Relaxed structures: I-42d AgGaSe2(103) on I-42d CuInSe2(103)

1 cell of AgGaSe2(103) on 1 of CuInSe2(103), with [010] along [010]; the film is strained by −0.7% and −3.3% in the plane and +2.4% along its normal. The learned potential PET-MAD placed the film on the substrate, for up to three pairs of terminations. DFT then relaxed up to 6 Å on each side of the interface, with the rest of the substrate held and the rest of the film rigid, and the same atoms of each slab alone.

The interface (16 Ag, 14 Cu, 16 Ga, 14 In and 60 Se atoms), relaxed in r2SCAN+rVV10:
120
Lattice="5.7861 0 0 -2.893 10.4423 0 0 0 61.44" pbc="T T F"
Se 1.65 6.345 6.917
Se 1.608 2.144 7.74
In 0.486 4.49 7.976
Se -1.49 8.426 8.644
In 0.384 0.287 8.97
Cu 2.697 6.506 9.016
Se 4.181 4.542 9.534
Cu 2.765 2.543 9.815
Se 4.184 0.664 10.525
In -0.015 8.8 10.734
Se 1.637 6.852 11.18
In -0.037 4.88 11.586
Se 1.446 2.746 11.86
Cu -0.003 0.86 12.336
Se -1.621 9.291 12.78
Cu 2.893 7.282 13.182
Se -1.446 5.418 13.681
In 2.893 3.263 13.986
Se 4.514 1.254 14.388
In 0 9.687 14.79
Se 1.446 7.532 15.095
Cu 0 5.668 15.595
Se 1.272 3.658 15.997
Cu 0 1.649 16.399
Se -1.446 10.227 16.898
In 2.893 8.072 17.203
Se -1.272 6.063 17.606
In 2.893 4.053 18.008
Se 4.34 1.898 18.313
Cu 2.893 0.034 18.812
Se 1.272 8.467 19.214
Cu 0 6.458 19.616
Se 1.446 4.593 20.116
In 0 2.439 20.421
Se 1.621 0.429 20.823
In 2.893 8.862 21.225
Se -1.446 6.707 21.53
Cu 2.893 4.843 22.03
Se 4.165 2.834 22.432
Cu 2.893 0.824 22.834
Se 1.446 9.402 23.333
In 0 7.248 23.638
Se 1.633 5.246 24.055
In 0.016 3.232 24.42
Se 1.439 1.066 24.745
Cu 2.889 9.638 25.256
Se -1.628 7.619 25.63
Cu 2.87 5.624 26.107
Se 4.365 3.765 26.523
In 2.908 1.623 26.832
Se 1.589 10.03 27.248
In -0.012 8 27.644
Se 1.454 5.872 28.052
Cu 0.032 3.96 28.454
Se 1.334 1.972 28.883
Cu 5.74 0.019 29.26
Se -1.658 8.426 29.605
Ga 2.873 6.388 29.971
Se 4.232 4.394 30.243
Ga 2.842 2.451 30.727
Se 4.351 0.586 31.139
Ag 0.029 8.875 31.571
Se 1.554 6.811 31.947
Ag -0.14 4.825 32.385
Se 1.468 2.791 32.665
Ga -0.032 0.959 33.094
Se -1.639 9.42 33.523
Ga 2.837 7.444 33.894
Se -1.49 5.619 34.444
Ag 2.859 3.468 34.756
Se 4.493 1.478 35.097
Ag -0.072 9.959 35.544
Se 1.413 7.826 35.796
Ga -0.05 6.003 36.329
Se 1.258 4.027 36.719
Ga -0.049 2.047 37.092
Se 1.414 0.222 37.625
Ag 2.803 8.544 37.884
Se -1.316 6.569 38.305
Ag 2.821 4.588 38.736
Se 4.306 2.455 38.989
Ga 2.843 0.632 39.522
Se 1.258 9.099 39.912
Ga -0.049 7.118 40.285
Se 1.414 5.294 40.818
Ag -0.09 3.173 41.077
Se 1.577 1.198 41.497
Ag 2.821 9.66 41.929
Se -1.48 7.527 42.181
Ga 2.843 5.703 42.715
Se 4.151 3.728 43.104
Ga 2.844 1.747 43.477
Se 1.414 10.365 44.01
Ag -0.09 8.244 44.269
Se 1.577 6.27 44.69
Ag -0.072 4.289 45.122
Se 1.413 2.156 45.374
Ga -0.05 0.332 45.907
Se -1.635 8.799 46.297
Ga 2.844 6.819 46.67
Se 4.307 4.994 47.203
Ag 2.803 2.873 47.462
Se 4.47 0.899 47.883
Ag -0.072 9.36 48.314
Se 1.413 7.227 48.567
Ga -0.05 5.404 49.1
Se 1.291 3.449 49.515
Ga -0.09 1.498 49.881
Se -1.456 10.142 50.37
Ag 2.938 7.961 50.589
Se -1.359 5.85 51.082
Se 4.278 1.926 51.779
Ag 2.503 3.999 51.799
Ga 2.785 0.082 52.356
Se 1.204 8.423 52.54
Ga 0.385 6.189 52.655
Ag 0.487 2.358 53.426
Ag 3.018 9.511 53.847
Se 1.417 4.742 54.064
Se 1.992 0.52 54.523

The strained slab of I-42d AgGaSe2(103) alone (16 Ag, 16 Ga and 32 Se atoms), relaxed in r2SCAN+rVV10:
64
Lattice="5.7861 0 0 -2.893 10.4423 0 0 0 40.32" pbc="T T F"
Se -1.383 8.08 7.431
Se 4.074 4.342 8.426
Ga 3.348 6.629 8.765
Se 4.322 0.597 9.582
Ag -0.385 8.996 9.575
Ga 3.174 2.633 9.753
Se 1.56 7.016 10.299
Ag -0.205 5.047 10.459
Se 1.256 2.889 11.071
Ga -0.065 0.86 11.52
Se -1.581 9.391 11.893
Ga 2.826 7.436 12.291
Se -1.445 5.622 12.766
Ag 2.832 3.502 13.066
Se 4.473 1.497 13.499
Ag -0.072 9.959 13.934
Se 1.413 7.826 14.186
Ga -0.05 6.003 14.72
Se 1.258 4.027 15.109
Ga -0.049 2.047 15.482
Se 1.414 0.222 16.015
Ag 2.803 8.544 16.274
Se -1.316 6.569 16.695
Ag 2.821 4.588 17.127
Se 4.306 2.455 17.379
Ga 2.843 0.632 17.912
Se 1.258 9.099 18.302
Ga -0.049 7.118 18.675
Se 1.414 5.294 19.208
Ag -0.09 3.173 19.467
Se 1.577 1.198 19.887
Ag 2.821 9.66 20.319
Se -1.48 7.527 20.571
Ga 2.843 5.703 21.105
Se 4.151 3.728 21.494
Ga 2.844 1.747 21.867
Se 1.414 10.365 22.4
Ag -0.09 8.244 22.659
Se 1.577 6.27 23.08
Ag -0.072 4.289 23.512
Se 1.413 2.156 23.764
Ga -0.05 0.332 24.297
Se -1.635 8.799 24.687
Ga 2.844 6.819 25.06
Se 4.307 4.994 25.593
Ag 2.803 2.873 25.852
Se 4.47 0.899 26.273
Ag -0.072 9.36 26.704
Se 1.413 7.227 26.957
Ga -0.05 5.404 27.49
Se 1.291 3.449 27.905
Ga -0.09 1.498 28.271
Se -1.456 10.142 28.76
Ag 2.938 7.961 28.979
Se -1.359 5.85 29.472
Se 4.278 1.926 30.169
Ag 2.503 3.999 30.189
Ga 2.785 0.082 30.746
Se 1.204 8.423 30.93
Ga 0.385 6.189 31.045
Ag 0.487 2.358 31.816
Ag 3.018 9.511 32.237
Se 1.417 4.742 32.455
Se 1.992 0.52 32.913

The interface (16 Ag, 14 Cu, 16 Ga, 14 In and 60 Se atoms), relaxed in r2SCAN+rVV10:
120
Lattice="5.7861 0 0 -2.893 10.4423 0 0 0 61.44" pbc="T T F"
Se 4.511 4.413 6.88
Se 4.524 0.731 7.675
Cu 2.993 5.796 7.744
Cu 3.323 2.751 8.09
In 0.45 9.316 8.819
Se 1.503 6.925 8.996
In -0.106 4.821 9.117
Se 1.427 2.701 9.522
Cu 5.545 0.83 9.828
Se -1.619 9.345 10.388
Cu 2.996 7.281 10.879
Se -1.421 5.368 11.331
In 2.863 3.25 11.616
Se 4.518 1.246 12.002
In 0 9.687 12.438
Se 1.446 7.532 12.743
Cu 0 5.668 13.242
Se 1.272 3.658 13.644
Cu 0 1.649 14.046
Se -1.446 10.227 14.546
In 2.893 8.072 14.851
Se -1.272 6.063 15.253
In 2.893 4.053 15.655
Se 4.34 1.898 15.96
Cu 2.893 0.034 16.459
Se 1.272 8.467 16.862
Cu 0 6.458 17.264
Se 1.446 4.593 17.763
In 0 2.439 18.068
Se 1.621 0.429 18.47
In 2.893 8.862 18.872
Se -1.446 6.707 19.177
Cu 2.893 4.843 19.677
Se 4.165 2.834 20.079
Cu 2.893 0.824 20.481
Se 1.446 9.402 20.98
In 0 7.248 21.285
Se 1.621 5.238 21.688
In 0 3.229 22.09
Se 1.446 1.074 22.395
Cu 2.893 9.652 22.894
Se -1.621 7.643 23.296
Cu 2.918 5.623 23.678
Se 4.349 3.759 24.213
In 2.917 1.59 24.485
Se 1.625 10.026 24.919
In -0.044 8.042 25.339
Se 1.435 5.874 25.555
Cu 0.033 4.005 26.121
Se 1.29 1.986 26.496
Cu -2.865 10.393 26.941
Se -1.401 8.575 27.47
In 2.828 6.536 27.648
Se 4.42 4.412 28.076
In 2.923 2.25 28.497
Se 4.393 0.182 28.868
Se 1.189 6.944 29.583
Ga 0.042 4.943 30.05
Se 1.253 2.856 30.476
Ga -0.101 0.75 30.801
Se -1.329 9.512 31.09
Ag 2.897 7.466 31.508
Se -1.347 5.363 31.971
Ag 2.883 3.336 32.501
Se 4.352 1.219 32.736
Ga -0.099 9.852 33.121
Se 1.259 7.903 33.55
Ga -0.056 5.941 33.94
Se 1.39 4.095 34.483
Ag -0.04 1.948 34.809
Se -1.31 10.39 35.149
Ag 2.805 8.431 35.59
Se -1.496 6.298 35.842
Ga 2.826 4.474 36.375
Se 4.135 2.499 36.765
Ga 2.828 0.518 37.138
Se 1.398 9.136 37.671
Ag -0.107 7.015 37.93
Se 1.561 5.041 38.351
Ag -0.088 3.06 38.782
Se 1.397 0.927 39.035
Ga 2.826 9.546 39.568
Se -1.652 7.57 39.958
Ga 2.828 5.59 40.331
Se 4.291 3.765 40.864
Ag 2.786 1.644 41.123
Se 1.561 10.112 41.543
Ag -0.088 8.131 41.975
Se 1.397 5.998 42.227
Ga -0.067 4.175 42.761
Se 1.241 2.199 43.15
Ga 5.721 0.219 43.523
Se -1.495 8.837 44.056
Ag 2.786 6.716 44.315
Se 4.454 4.741 44.736
Ag 2.805 2.76 45.168
Se 4.29 0.627 45.42
Ga -0.067 9.246 45.953
Se 1.241 7.271 46.343
Ga -0.065 5.29 46.716
Se 1.398 3.466 47.249
Ag -0.107 1.345 47.508
Se -1.332 9.813 47.928
Ag 2.805 7.832 48.36
Se -1.496 5.699 48.612
Ga 2.826 3.875 49.146
Se 4.168 1.921 49.561
Ga -0.107 10.412 49.927
Se 1.42 8.613 50.416
Ag 0.029 6.432 50.635
Se 1.518 4.321 51.128
Se 1.368 0.398 51.825
Ag -0.407 2.47 51.845
Ga 2.769 8.996 52.402
Se -1.706 6.894 52.586
Ga 3.261 4.66 52.701
Ag 3.364 0.83 53.472
Ag 0.108 7.982 53.893
Se 4.293 3.214 54.11
Se 1.976 9.434 54.569

The interface (16 Ag, 14 Cu, 16 Ga, 14 In and 60 Se atoms), relaxed in r2SCAN+rVV10:
120
Lattice="5.7861 0 0 -2.893 10.4423 0 0 0 61.44" pbc="T T F"
Se 4.511 4.413 6.626
Se 4.524 0.731 7.421
Cu 2.993 5.796 7.49
Cu 3.323 2.751 7.836
In 0.45 9.316 8.565
Se 1.503 6.925 8.742
In -0.106 4.821 8.863
Se 1.427 2.701 9.268
Cu 5.545 0.83 9.574
Se -1.619 9.345 10.134
Cu 2.996 7.281 10.625
Se -1.421 5.368 11.077
In 2.863 3.25 11.362
Se 4.518 1.246 11.748
In 0 9.687 12.184
Se 1.446 7.532 12.489
Cu 0 5.668 12.988
Se 1.272 3.658 13.39
Cu 0 1.649 13.792
Se -1.446 10.227 14.292
In 2.893 8.072 14.597
Se -1.272 6.063 14.999
In 2.893 4.053 15.401
Se 4.34 1.898 15.706
Cu 2.893 0.034 16.205
Se 1.272 8.467 16.608
Cu 0 6.458 17.01
Se 1.446 4.593 17.509
In 0 2.439 17.814
Se 1.621 0.429 18.216
In 2.893 8.862 18.618
Se -1.446 6.707 18.923
Cu 2.893 4.843 19.423
Se 4.165 2.834 19.825
Cu 2.893 0.824 20.227
Se 1.446 9.402 20.726
In 0 7.248 21.031
Se 1.621 5.238 21.434
In 0 3.229 21.836
Se 1.446 1.074 22.141
Cu 2.893 9.652 22.64
Se -1.621 7.643 23.042
Cu 2.876 5.645 23.459
Se 4.334 3.773 23.926
In 2.909 1.608 24.232
Se 1.628 10.048 24.671
In 0.01 8.03 25.033
Se 1.441 5.881 25.386
Cu 0.037 3.977 25.801
Se 1.291 1.979 26.24
Cu 5.76 0.023 26.699
Se -1.49 8.57 27.08
In 2.917 6.418 27.483
Se 4.457 4.354 27.75
In 2.889 2.342 28.265
Se 4.491 0.346 28.724
Ag 0.04 8.728 29.21
Se 1.533 6.66 29.667
Ag -0.212 4.678 30.072
Se 1.428 2.663 30.377
Ga -0.004 0.78 30.738
Se -1.607 9.245 31.176
Ga 2.827 7.3 31.585
Se 4.266 5.456 32.144
Ag 2.859 3.279 32.47
Se 4.499 1.284 32.747
Ag -0.102 9.805 33.226
Se 1.398 7.681 33.486
Ga -0.047 5.841 34.009
Se 1.232 3.848 34.415
Ga -0.064 1.853 34.759
Se 1.406 0.031 35.306
Ag 2.794 8.352 35.565
Se -1.325 6.378 35.986
Ag 2.813 4.397 36.417
Se 4.298 2.264 36.67
Ga 2.834 0.44 37.203
Se 1.249 8.907 37.593
Ga -0.058 6.927 37.966
Se 1.406 5.102 38.499
Ag -0.099 2.981 38.758
Se 1.568 1.007 39.178
Ag 2.813 9.468 39.61
Se -1.488 7.335 39.862
Ga 2.834 5.511 40.396
Se 4.142 3.536 40.785
Ga 2.835 1.556 41.158
Se 1.406 10.173 41.691
Ag -0.099 8.052 41.95
Se 1.568 6.078 42.371
Ag -0.08 4.097 42.803
Se 1.405 1.964 43.055
Ga 5.727 0.14 43.588
Se -1.644 8.607 43.978
Ga 2.835 6.627 44.351
Se 4.299 4.802 44.884
Ag 2.794 2.681 45.143
Se 4.462 0.707 45.563
Ag -0.08 9.169 45.995
Se 1.405 7.035 46.248
Ga -0.059 5.212 46.781
Se 1.249 3.236 47.171
Ga -0.058 1.256 47.544
Se -1.487 9.874 48.077
Ag 2.794 7.753 48.336
Se -1.325 5.779 48.756
Ag 2.864 3.755 49.179
Se 4.329 1.625 49.498
Ga -0.081 10.253 49.976
Se 1.304 8.311 50.388
Ga -0.067 6.393 50.752
Se 1.27 4.376 51.165
Ag -0.234 2.279 51.78
Se 1.528 0.287 51.944
Ga 3.172 4.626 52.526
Se -1.453 6.655 52.693
Ag 2.575 8.765 52.685
Ga 3.293 0.627 53.519
Se 4.056 2.903 53.861
Se 1.41 9.571 54.825

The strained slab of I-42d AgGaSe2(103) alone (16 Ag, 16 Ga and 32 Se atoms), relaxed in r2SCAN+rVV10:
64
Lattice="5.7861 0 0 -2.893 10.4423 0 0 0 40.32" pbc="T T F"
Se 1.975 6.79 7.428
Se 1.423 2.538 7.894
Ag 0.106 8.239 8.114
Ag 0.516 4.924 8.525
Ga 0.381 1.099 9.302
Se -1.69 9.31 9.448
Ga 2.781 7.213 9.588
Ag 2.481 3.321 10.136
Se 4.283 5.365 10.149
Se 4.432 1.468 10.873
Ag 0.085 9.786 11.381
Se 1.427 7.576 11.569
Ga -0.101 5.784 12.063
Se 1.292 3.841 12.441
Ga -0.047 1.896 12.873
Se 1.401 0.038 13.38
Ag 2.789 8.359 13.638
Se -1.329 6.385 14.059
Ag 2.808 4.404 14.491
Se 4.293 2.271 14.743
Ga 2.829 0.448 15.276
Se 1.244 8.914 15.666
Ga -0.062 6.934 16.039
Se 1.401 5.109 16.572
Ag -0.104 2.988 16.831
Se 1.564 1.014 17.252
Ag 2.808 9.476 17.683
Se -1.493 7.343 17.936
Ga 2.829 5.519 18.469
Se 4.138 3.543 18.859
Ga 2.831 1.563 19.232
Se 1.401 10.181 19.765
Ag -0.104 8.06 20.024
Se 1.564 6.086 20.444
Ag -0.085 4.105 20.876
Se 1.4 1.972 21.128
Ga 5.722 0.148 21.662
Se -1.649 8.615 22.051
Ga 2.831 6.635 22.424
Se 4.294 4.81 22.957
Ag 2.789 2.689 23.216
Se 4.457 0.715 23.637
Ag -0.085 9.176 24.069
Se 1.4 7.043 24.321
Ga -0.064 5.22 24.854
Se 1.244 3.244 25.244
Ga -0.062 1.264 25.617
Se -1.492 9.882 26.15
Ag 2.789 7.76 26.409
Se -1.329 5.786 26.829
Ag 2.859 3.762 27.253
Se 4.325 1.633 27.571
Ga -0.086 10.261 28.05
Se 1.299 8.319 28.462
Ga -0.072 6.4 28.826
Se 1.265 4.384 29.238
Ag -0.238 2.286 29.854
Se 1.523 0.295 30.017
Ga 3.167 4.633 30.599
Se -1.458 6.663 30.766
Ag 2.57 8.773 30.758
Ga 3.288 0.634 31.592
Se 4.051 2.911 31.934
Se 1.405 9.578 32.898
